Relaxed structures from a DFT study of Mo on S's site in free-standing monolayer MoS2 (2H) under 4% biaxial tension

They can include metastable forms and reference structures, such as a clean host or a free molecule. Learned potentials proposed many of the starting structures, and made any amorphous part.

A slab (Mo37S71, charge +2), relaxed in HSE06:
108
Lattice="19.6581 0 0 -9.829 17.0244 0 0 0 19" pbc="T T F"
S 3.382 1.872 7.947
S 16.259 1.872 7.944
S -1.69 4.832 7.944
S 1.674 4.83 7.947
S -8.128 15.982 7.944
S 8.112 15.982 7.944
S 6.591 1.887 8.014
S 9.821 1.883 8.026
S 13.05 1.887 8.013
S 4.946 4.747 8.014
S 8.197 4.728 8.021
S 11.444 4.729 8.02
S 14.695 4.747 8.012
S -3.308 7.602 8.012
S -0.008 7.584 8.029
S 3.292 7.601 8.014
S 6.555 7.572 8.021
S 9.821 7.561 8.023
S 13.086 7.572 8.02
S -4.919 10.401 8.025
S -1.646 10.406 8.029
S 1.631 10.406 8.029
S 4.903 10.4 8.026
S 8.179 10.384 8.02
S 11.462 10.384 8.02
S -6.537 13.195 8.012
S -3.278 13.233 8.029
S -0.008 13.236 8.034
S 3.263 13.233 8.029
S 6.521 13.195 8.013
S 9.821 13.19 8.012
S -4.903 16.063 8.029
S -1.64 16.071 8.029
S 1.624 16.071 8.029
S 4.887 16.063 8.029
S -0.009 1.886 8.268
Mo 1.845 2.957 9.43
Mo 17.794 2.959 9.426
Mo 9.821 16.768 9.426
Mo 6.557 0 9.537
Mo 13.085 0.001 9.537
Mo 4.963 2.839 9.515
Mo 8.197 2.836 9.538
Mo 11.444 2.836 9.537
Mo 14.678 2.839 9.513
Mo -0.008 5.674 9.51
Mo 3.302 5.716 9.515
Mo 6.566 5.682 9.531
Mo 9.821 5.674 9.536
Mo 13.075 5.683 9.53
Mo 16.339 5.717 9.513
Mo -1.657 8.515 9.537
Mo 1.641 8.515 9.538
Mo 4.917 8.518 9.538
Mo 8.186 8.505 9.536
Mo 11.456 8.505 9.535
Mo 14.725 8.518 9.537
Mo -3.284 11.345 9.543
Mo -0.008 11.345 9.544
Mo 3.268 11.345 9.543
Mo 6.54 11.33 9.538
Mo 9.821 11.319 9.53
Mo 13.102 11.33 9.537
Mo 8.16 14.129 9.513
Mo 11.482 14.129 9.513
Mo -4.921 14.169 9.537
Mo -1.646 14.182 9.544
Mo 1.63 14.182 9.545
Mo 4.905 14.169 9.537
Mo -6.557 17.017 9.51
Mo -0.008 17.019 9.543
Mo 6.542 17.018 9.509
Mo -0.012 1.885 10.673
S 3.305 1.897 11.022
S 13.073 1.893 11.049
S 16.336 1.898 11.021
S 4.935 4.741 11.028
S 8.192 4.731 11.049
S 11.45 4.731 11.049
S 14.706 4.741 11.026
S -1.675 4.751 11.02
S 1.657 4.751 11.022
S -3.302 7.58 11.049
S -0.008 7.555 11.033
S 6.555 7.566 11.049
S 9.821 7.562 11.049
S 13.087 7.566 11.048
S 8.184 10.387 11.049
S 11.458 10.387 11.048
S -6.554 13.212 11.049
S 6.538 13.212 11.05
S 9.821 13.202 11.026
S -8.19 16.035 11.021
S 8.174 16.036 11.021
S -4.928 16.077 11.033
S 4.913 16.077 11.033
S 6.569 1.893 11.05
S 9.821 1.888 11.055
S 3.286 7.579 11.05
S -4.924 10.398 11.054
S -1.647 10.399 11.055
S 1.631 10.399 11.055
S 4.908 10.398 11.055
S -3.285 13.236 11.055
S -0.008 13.236 11.056
S 3.269 13.236 11.055
S -1.646 16.075 11.055
S 1.63 16.075 11.055

A slab (Mo37S71, charge +1, net moment 1 μB), relaxed in HSE06:
108
Lattice="19.6581 0 0 -9.829 17.0244 0 0 0 19" pbc="T T F"
S 16.254 1.877 7.943
S -1.692 4.844 7.941
S 1.691 4.824 7.939
S 8.135 15.987 7.941
S 3.387 1.872 7.959
S 6.597 1.886 8.02
S 9.827 1.885 8.032
S 13.054 1.884 8.015
S 4.953 4.747 8.018
S 8.206 4.729 8.025
S 11.457 4.73 8.027
S 14.71 4.748 8.025
S -3.296 7.614 8.014
S 0.002 7.586 8.027
S 3.297 7.611 8.007
S 6.565 7.574 8.02
S 9.833 7.564 8.027
S 13.099 7.574 8.027
S -4.911 10.408 8.031
S -1.64 10.416 8.029
S 1.635 10.416 8.025
S 4.91 10.407 8.022
S 8.19 10.389 8.02
S 11.474 10.39 8.024
S -6.527 13.205 8.02
S -3.273 13.242 8.035
S -0.005 13.244 8.036
S 3.265 13.238 8.025
S 6.524 13.201 8.008
S 9.832 13.198 8.017
S -8.122 15.994 7.96
S -4.904 16.072 8.045
S -1.637 16.075 8.036
S 1.627 16.074 8.03
S 4.899 16.066 8.029
S -0.014 1.901 8.345
Mo 1.868 2.978 9.442
Mo 17.779 2.976 9.412
Mo 9.821 16.757 9.448
Mo 3.271 0.002 9.528
Mo 6.564 0.004 9.546
Mo 13.088 0 9.537
Mo 4.971 2.838 9.521
Mo 8.204 2.838 9.543
Mo 11.453 2.836 9.542
Mo 14.683 2.826 9.517
Mo -3.298 5.733 9.516
Mo 0.005 5.672 9.505
Mo 3.307 5.729 9.509
Mo 6.575 5.686 9.531
Mo 9.831 5.675 9.539
Mo 13.087 5.685 9.536
Mo -4.921 8.524 9.542
Mo -1.647 8.527 9.536
Mo 1.65 8.527 9.531
Mo 4.923 8.524 9.532
Mo 8.194 8.51 9.534
Mo 11.467 8.51 9.539
Mo 6.547 11.336 9.532
Mo 9.83 11.324 9.53
Mo 13.111 11.337 9.542
Mo -3.275 11.353 9.547
Mo -0.001 11.352 9.543
Mo 3.273 11.352 9.538
Mo 8.161 14.133 9.51
Mo 11.493 14.137 9.521
Mo -4.913 14.174 9.546
Mo -1.641 14.188 9.549
Mo 1.635 14.187 9.544
Mo 4.908 14.169 9.532
Mo -0.003 17.021 9.547
Mo 6.558 17.02 9.507
Mo -0.014 1.905 10.76
S 3.312 1.913 11.038
S 16.354 1.897 11.017
S -1.657 4.749 11.016
S 4.938 4.749 11.024
S 14.726 4.739 11.023
S 1.676 4.756 11.023
S 0.005 7.559 11.024
S 3.291 7.59 11.044
S 6.561 7.572 11.045
S 9.829 7.566 11.049
S 4.913 10.404 11.048
S 8.19 10.393 11.045
S 6.54 13.216 11.044
S 9.823 13.209 11.025
S -8.193 16.035 11.039
S 8.187 16.03 11.026
S -4.924 16.083 11.043
S 4.923 16.077 11.026
S 6.577 1.897 11.057
S 9.828 1.889 11.058
S 13.079 1.887 11.053
S 8.199 4.735 11.051
S 11.461 4.732 11.052
S -3.285 7.591 11.052
S 13.099 7.57 11.052
S -4.913 10.405 11.058
S -1.636 10.406 11.055
S 1.639 10.406 11.051
S 11.466 10.393 11.05
S -6.546 13.217 11.056
S -3.276 13.241 11.061
S 0 13.241 11.056
S 3.275 13.239 11.051
S -1.638 16.078 11.061
S 1.637 16.075 11.056

A slab (Mo37S71, net moment 2 μB), relaxed in HSE06:
108
Lattice="19.6581 0 0 -9.829 17.0244 0 0 0 19" pbc="T T F"
S 3.338 1.842 7.844
S -0.02 1.88 7.796
S 1.626 4.804 7.844
S 6.56 1.894 7.936
S 13.103 1.894 7.942
S 16.357 1.875 7.884
S 4.908 4.724 7.933
S 14.732 4.728 7.929
S -1.655 4.775 7.863
S -3.291 7.575 7.925
S -0.008 7.612 7.903
S 3.282 7.569 7.936
S 13.095 7.563 7.944
S -4.92 10.4 7.937
S -1.641 10.416 7.93
S 1.643 10.414 7.936
S 8.185 10.398 7.95
S 11.46 10.397 7.944
S -6.552 13.224 7.925
S -3.266 13.231 7.93
S 0.006 13.243 7.938
S 3.278 13.24 7.944
S 6.555 13.238 7.943
S 9.823 13.232 7.93
S -8.159 16.041 7.864
S -4.877 16.047 7.904
S -1.625 16.076 7.936
S 1.639 16.079 7.944
S 4.901 16.07 7.93
S 8.165 16.066 7.885
S 9.83 1.894 7.95
S 8.185 4.727 7.952
S 11.46 4.727 7.95
S 6.548 7.561 7.952
S 9.821 7.562 7.952
S 4.917 10.402 7.95
Mo 1.629 2.83 9.245
Mo 0.024 0.012 9.325
Mo -1.617 2.852 9.324
Mo 13.108 0.001 9.449
Mo 16.385 0.002 9.416
Mo 4.895 2.823 9.424
Mo 14.758 2.838 9.434
Mo -0.022 5.699 9.38
Mo 3.255 5.662 9.425
Mo 16.379 5.674 9.421
Mo -1.646 8.522 9.431
Mo 1.634 8.517 9.436
Mo 14.739 8.511 9.447
Mo -3.278 11.348 9.444
Mo 13.102 11.346 9.447
Mo 0 11.352 9.446
Mo -4.909 14.175 9.431
Mo -1.635 14.184 9.446
Mo 4.917 14.188 9.449
Mo 8.199 14.2 9.434
Mo 11.466 14.185 9.421
Mo -6.541 16.992 9.381
Mo -3.273 17.017 9.436
Mo 9.831 -0.001 9.455
Mo 8.185 2.834 9.458
Mo 11.469 2.836 9.459
Mo 6.539 5.666 9.457
Mo 9.822 5.671 9.462
Mo 13.103 5.672 9.452
Mo 4.909 8.507 9.458
Mo 8.185 8.508 9.462
Mo 11.461 8.509 9.457
Mo 9.826 11.349 9.452
Mo 3.277 11.35 9.455
Mo 6.553 11.351 9.459
Mo 1.64 14.187 9.453
S 3.156 1.848 10.873
S 6.526 1.883 10.949
S 16.476 1.893 10.907
S 1.539 4.643 10.873
S -1.601 4.686 10.895
S 4.88 4.708 10.944
S 14.758 4.723 10.946
S 3.256 7.545 10.949
S -3.272 7.557 10.943
S -0.011 7.562 10.924
S -6.558 13.249 10.943
S 9.832 13.257 10.946
S -8.208 16.133 10.895
S -4.922 16.07 10.924
S 4.929 16.087 10.947
S 8.239 16.161 10.908
S 9.828 1.888 10.967
S 13.127 1.893 10.957
S 8.178 4.723 10.969
S 11.469 4.727 10.968
S 6.541 7.558 10.969
S 9.825 7.564 10.971
S 13.106 7.563 10.962
S -4.916 10.403 10.957
S -1.641 10.402 10.952
S 1.634 10.4 10.956
S 4.911 10.403 10.967
S 8.19 10.406 10.968
S 11.465 10.406 10.962
S -3.278 13.238 10.952
S 0 13.24 10.959
S 3.28 13.243 10.963
S 6.566 13.259 10.957
S -1.642 16.075 10.956
S 1.643 16.079 10.963
Mo 0.223 2.02 11.204

A slab (Mo37S71, charge +2), relaxed in rev-vdW-DF2:
108
Lattice="19.7809 0 0 -9.8905 17.1308 0 0 0 19" pbc="T T F"
S 3.414 1.883 7.923
S 16.369 1.883 7.924
S -1.688 4.869 7.924
S 1.689 4.871 7.923
S -8.166 16.089 7.924
S 8.166 16.089 7.924
S 6.642 1.905 7.993
S 9.891 1.901 8.008
S 13.14 1.905 7.994
S 4.985 4.782 7.991
S 8.258 4.764 8.001
S 11.525 4.764 8.002
S 14.797 4.781 7.992
S 0 7.641 8.011
S 6.606 7.624 8.001
S 9.891 7.614 8.004
S 13.176 7.624 8.002
S -3.322 7.654 7.994
S 3.323 7.655 7.993
S -4.943 10.47 8.008
S -1.649 10.476 8.013
S 1.65 10.476 8.012
S 4.944 10.47 8.007
S 8.24 10.454 8.001
S 11.543 10.454 8.002
S -6.571 13.282 7.994
S -3.291 13.32 8.012
S 0 13.324 8.018
S 3.291 13.32 8.012
S 6.571 13.282 7.993
S 9.891 13.279 7.992
S -4.922 16.166 8.011
S -1.642 16.177 8.012
S 1.642 16.176 8.012
S 4.922 16.166 8.011
S 0.001 1.904 8.238
Mo 1.871 2.984 9.416
Mo 17.913 2.982 9.419
Mo 9.891 16.877 9.418
Mo 6.607 0.008 9.538
Mo 9.891 0.002 9.545
Mo 13.175 0.007 9.538
Mo 5.002 2.862 9.511
Mo 8.257 2.861 9.538
Mo 11.525 2.861 9.538
Mo 14.78 2.861 9.512
Mo 0 5.716 9.508
Mo 6.617 5.723 9.53
Mo 9.891 5.715 9.536
Mo 13.166 5.723 9.531
Mo 3.331 5.756 9.511
Mo 16.452 5.755 9.512
Mo -1.661 8.573 9.538
Mo 1.662 8.573 9.538
Mo 4.958 8.575 9.538
Mo 8.247 8.563 9.536
Mo 11.535 8.563 9.536
Mo 14.824 8.575 9.539
Mo -3.298 11.42 9.545
Mo 0 11.42 9.547
Mo 3.299 11.42 9.545
Mo 6.592 11.405 9.538
Mo 9.891 11.395 9.53
Mo 13.19 11.405 9.539
Mo 8.22 14.224 9.511
Mo 11.562 14.225 9.512
Mo -4.945 14.261 9.538
Mo -1.649 14.276 9.547
Mo 1.649 14.276 9.547
Mo 4.945 14.261 9.538
Mo -6.588 17.128 9.508
Mo 6.589 17.128 9.508
Mo 0.004 1.904 10.677
S 3.33 1.913 11.035
S 16.452 1.913 11.036
S -1.672 4.782 11.036
S 1.674 4.783 11.035
S 4.973 4.774 11.044
S 14.809 4.774 11.045
S 9.891 13.293 11.044
S -8.233 16.147 11.036
S 8.234 16.146 11.035
S 6.617 1.912 11.069
S 9.891 1.907 11.075
S 13.165 1.912 11.069
S 8.251 4.767 11.068
S 11.531 4.767 11.069
S -3.315 7.629 11.069
S 0.001 7.609 11.052
S 3.316 7.629 11.069
S 6.605 7.618 11.068
S 9.891 7.614 11.069
S 13.177 7.618 11.069
S -4.948 10.467 11.076
S -1.65 10.468 11.076
S 1.651 10.468 11.076
S 4.948 10.467 11.075
S 8.245 10.457 11.068
S 11.537 10.457 11.069
S -6.589 13.301 11.069
S -3.298 13.323 11.076
S 0 13.324 11.077
S 3.299 13.323 11.076
S 6.59 13.3 11.069
S -4.949 16.182 11.052
S -1.648 16.182 11.076
S 1.649 16.181 11.076
S 4.95 16.182 11.052

A slab (Mo37S71, charge +1, net moment 1 μB), relaxed in rev-vdW-DF2:
108
Lattice="19.7809 0 0 -9.8905 17.1308 0 0 0 19" pbc="T T F"
S -1.688 5.009 7.86
S -8.047 16.019 7.86
S 16.336 1.892 7.952
S 14.768 4.794 8.01
S 13.154 7.624 8.027
S -3.326 7.724 7.986
S 0.023 7.67 8.036
S 11.531 10.435 8.027
S -4.926 10.48 8.013
S -1.619 10.508 8.031
S -6.513 13.244 7.986
S 9.887 13.247 8.01
S -3.249 13.331 8.031
S 8.158 16.055 7.951
S -4.886 16.171 8.036
S 3.283 1.907 8.051
S 6.585 1.907 8.071
S 9.873 1.91 8.078
S 13.15 1.93 8.063
S 1.645 4.745 8.051
S 4.92 4.744 8.087
S 8.207 4.747 8.078
S 11.491 4.756 8.058
S 3.296 7.605 8.071
S 6.567 7.589 8.078
S 9.854 7.593 8.057
S 8.216 10.428 8.058
S 1.674 10.489 8.063
S 4.942 10.451 8.078
S 0.037 13.346 8.061
S 3.322 13.332 8.076
S 6.598 13.278 8.063
S -1.619 16.191 8.063
S 1.669 16.197 8.076
S 4.945 16.179 8.062
S -0.089 1.852 8.351
Mo 17.848 3.152 9.326
Mo 10.004 16.736 9.327
Mo -0.025 5.749 9.532
Mo -3.356 5.829 9.487
Mo -4.962 8.599 9.545
Mo -1.656 8.607 9.55
Mo -6.573 11.389 9.545
Mo -8.169 14.165 9.488
Mo -4.914 14.249 9.55
Mo -6.574 17.09 9.533
Mo 9.904 0.009 9.606
Mo 13.207 0.024 9.599
Mo 16.49 0.002 9.567
Mo 4.925 2.831 9.603
Mo 1.667 2.866 9.611
Mo 8.222 2.851 9.611
Mo 11.516 2.867 9.603
Mo 14.805 2.898 9.563
Mo 3.266 5.705 9.603
Mo 6.567 5.695 9.614
Mo 9.86 5.703 9.597
Mo 13.149 5.731 9.562
Mo 8.221 8.542 9.597
Mo 1.656 8.584 9.589
Mo 4.931 8.55 9.611
Mo 11.519 8.554 9.567
Mo -3.279 11.431 9.559
Mo 0.02 11.44 9.584
Mo 3.311 11.427 9.606
Mo 6.593 11.394 9.603
Mo 9.889 11.376 9.562
Mo 8.263 14.227 9.563
Mo -1.622 14.284 9.585
Mo 1.676 14.292 9.602
Mo 4.976 14.281 9.599
Mo -3.277 17.128 9.589
Mo -0.649 1.529 10.676
S -1.731 4.854 11.002
S -8.202 16.06 11.002
S 3.241 1.845 11.126
S 6.575 1.886 11.137
S 9.88 1.908 11.139
S 13.193 1.939 11.119
S 16.578 1.934 11.089
S 1.57 4.741 11.126
S 4.91 4.738 11.134
S 8.22 4.752 11.14
S 11.522 4.776 11.12
S 14.823 4.823 11.059
S -0.018 7.633 11.082
S 3.273 7.607 11.137
S 6.577 7.598 11.14
S 9.88 7.607 11.119
S 13.176 7.63 11.087
S -3.321 7.669 11.069
S 8.249 10.445 11.12
S -4.934 10.475 11.087
S -1.642 10.486 11.098
S 1.653 10.482 11.126
S 4.944 10.457 11.138
S 11.548 10.451 11.087
S -6.558 13.275 11.069
S -3.279 13.321 11.098
S 0.02 13.336 11.121
S 3.325 13.337 11.132
S 6.627 13.31 11.119
S 9.939 13.28 11.059
S -4.939 16.154 11.082
S -1.635 16.176 11.126
S 1.674 16.197 11.132
S 4.981 16.2 11.118
S 8.315 16.243 11.09

A slab (Mo37S71), relaxed in rev-vdW-DF2:
108
Lattice="19.7809 0 0 -9.8905 17.1308 0 0 0 19" pbc="T T F"
S -1.684 5.018 7.86
S -8.033 16.017 7.859
S 16.354 1.896 8.003
S 14.776 4.792 8.02
S 13.157 7.624 8.029
S -3.322 7.729 7.986
S 0.02 7.675 8.032
S 11.532 10.438 8.029
S -4.922 10.482 8.012
S -1.616 10.511 8.028
S -6.506 13.244 7.987
S -3.243 13.33 8.028
S 9.89 13.257 8.021
S 8.172 16.073 8.005
S -4.881 16.165 8.032
S 3.27 1.899 8.06
S 6.578 1.903 8.074
S 9.872 1.909 8.08
S 13.157 1.928 8.074
S 1.632 4.738 8.06
S 4.908 4.737 8.093
S 8.202 4.745 8.081
S 11.493 4.755 8.062
S 3.289 7.601 8.074
S 6.562 7.586 8.081
S 9.853 7.593 8.06
S 8.216 10.431 8.063
S 1.674 10.491 8.063
S 4.941 10.451 8.081
S 0.04 13.347 8.06
S 3.323 13.334 8.08
S 6.601 13.287 8.075
S -1.617 16.19 8.063
S 1.669 16.196 8.079
S 4.946 16.18 8.075
S -0.105 1.843 8.366
Mo 17.877 3.186 9.371
Mo 10.054 16.745 9.373
Mo -3.348 5.843 9.493
Mo -0.04 5.762 9.536
Mo -4.959 8.603 9.544
Mo -1.654 8.615 9.548
Mo -6.567 11.39 9.545
Mo -8.152 14.165 9.494
Mo -4.904 14.246 9.549
Mo -6.568 17.069 9.536
Mo 9.903 0.007 9.606
Mo 13.201 0.019 9.608
Mo 4.916 2.821 9.606
Mo 8.217 2.847 9.612
Mo 1.65 2.857 9.612
Mo 11.514 2.866 9.606
Mo 14.805 2.903 9.578
Mo 3.253 5.702 9.606
Mo 6.559 5.69 9.616
Mo 9.858 5.702 9.598
Mo 13.151 5.733 9.565
Mo 4.926 8.549 9.612
Mo 8.219 8.542 9.599
Mo 1.651 8.588 9.589
Mo 11.52 8.555 9.567
Mo -3.274 11.433 9.557
Mo 0.021 11.442 9.583
Mo 3.31 11.428 9.607
Mo 6.591 11.395 9.607
Mo 9.892 11.379 9.566
Mo 8.269 14.226 9.579
Mo -1.618 14.282 9.583
Mo 1.674 14.29 9.604
Mo 4.97 14.279 9.609
Mo -3.276 17.122 9.589
Mo 6.574 17.122 9.606
Mo -0.737 1.476 10.671
S -1.73 4.886 11.032
S -8.17 16.044 11.034
S 3.23 1.833 11.123
S 6.571 1.88 11.136
S 9.876 1.907 11.138
S 13.186 1.939 11.125
S 16.552 1.947 11.111
S 1.554 4.736 11.123
S 4.898 4.731 11.134
S 8.215 4.749 11.139
S 11.522 4.777 11.12
S 14.828 4.834 11.065
S -0.021 7.643 11.085
S 3.265 7.606 11.136
S 6.572 7.595 11.139
S 9.879 7.607 11.117
S 13.179 7.634 11.086
S -3.317 7.682 11.072
S 8.249 10.445 11.121
S -4.929 10.478 11.085
S -1.639 10.491 11.096
S 1.651 10.483 11.125
S 4.941 10.455 11.139
S 11.552 10.452 11.087
S -6.544 13.272 11.072
S -3.272 13.32 11.097
S 0.02 13.335 11.121
S 3.319 13.332 11.136
S 6.625 13.307 11.125
S 9.952 13.28 11.066
S -4.929 16.146 11.085
S -1.634 16.173 11.125
S 1.666 16.194 11.136
S 4.957 16.187 11.141
S 8.313 16.22 11.111

A slab (Mo37S71, charge -1, net moment 1 μB), relaxed in rev-vdW-DF2:
108
Lattice="19.7809 0 0 -9.8905 17.1308 0 0 0 19" pbc="T T F"
S 3.552 1.792 7.856
S 16.229 1.793 7.857
S 6.714 1.856 7.991
S 9.891 1.872 8.02
S 13.067 1.857 7.991
S 4.99 4.784 8.032
S 8.262 4.773 8.036
S 11.518 4.773 8.036
S 14.791 4.785 8.032
S -1.7 4.872 7.999
S 1.699 4.871 7.999
S -4.895 16.126 8.038
S -1.624 16.126 8.034
S 1.624 16.127 8.034
S 4.895 16.127 8.038
S -3.324 7.639 8.078
S 0 7.641 8.079
S 3.323 7.638 8.078
S 6.609 7.649 8.069
S 13.172 7.649 8.069
S 9.89 7.651 8.067
S -4.957 10.483 8.088
S -1.653 10.458 8.084
S 1.653 10.458 8.084
S 4.957 10.482 8.089
S 8.249 10.506 8.087
S 11.532 10.506 8.087
S -6.598 13.337 8.08
S -3.289 13.294 8.07
S 0 13.285 8.067
S 3.289 13.294 8.07
S 6.598 13.337 8.08
S 9.89 13.367 8.098
S -8.247 16.205 8.067
S 8.247 16.205 8.067
S 0 2.02 8.352
Mo 2.071 2.9 9.362
Mo 17.711 2.901 9.362
Mo 3.371 0.005 9.539
Mo 16.411 0.005 9.539
Mo 5.09 2.811 9.495
Mo 14.691 2.811 9.495
Mo 8.282 2.842 9.551
Mo 11.499 2.842 9.551
Mo -0.001 5.748 9.591
Mo 3.33 5.725 9.577
Mo 6.625 5.723 9.567
Mo 9.89 5.725 9.572
Mo 13.156 5.723 9.567
Mo 16.451 5.726 9.577
Mo -1.658 8.566 9.612
Mo 1.657 8.565 9.612
Mo 4.961 8.579 9.611
Mo 8.249 8.593 9.603
Mo 11.531 8.593 9.603
Mo 14.819 8.579 9.611
Mo -6.599 11.444 9.617
Mo -3.296 11.413 9.613
Mo 0 11.402 9.611
Mo 3.296 11.413 9.613
Mo 6.599 11.444 9.617
Mo 9.89 11.458 9.619
Mo -1.638 14.249 9.591
Mo 1.639 14.249 9.591
Mo -8.225 14.316 9.609
Mo -4.925 14.26 9.595
Mo 4.925 14.26 9.595
Mo 8.225 14.316 9.609
Mo -3.243 17.104 9.555
Mo 0 17.101 9.565
Mo 3.243 17.105 9.555
Mo 9.891 17.125 9.618
Mo 0.001 2.731 10.658
S 3.448 1.904 11.033
S 16.334 1.905 11.033
S 6.666 1.879 11.078
S 9.89 1.882 11.091
S 13.115 1.879 11.078
S -1.635 4.671 11.092
S 1.633 4.671 11.091
S 4.995 4.721 11.055
S 14.785 4.721 11.056
S 8.258 4.751 11.09
S 11.522 4.751 11.09
S -3.318 7.603 11.128
S 0 7.614 11.133
S 3.318 7.603 11.128
S 6.613 7.612 11.121
S 9.89 7.621 11.12
S 13.168 7.612 11.121
S -4.954 10.479 11.142
S -1.652 10.459 11.144
S 1.652 10.459 11.144
S 4.954 10.479 11.142
S 8.247 10.493 11.142
S 11.534 10.493 11.142
S -3.285 13.318 11.132
S 0 13.307 11.129
S 3.285 13.318 11.132
S -6.585 13.354 11.14
S 6.585 13.354 11.14
S 9.89 13.38 11.136
S -4.905 16.18 11.089
S -1.631 16.158 11.105
S 1.631 16.158 11.106
S 4.905 16.181 11.09
S -8.212 16.272 11.124
S 8.212 16.272 11.125
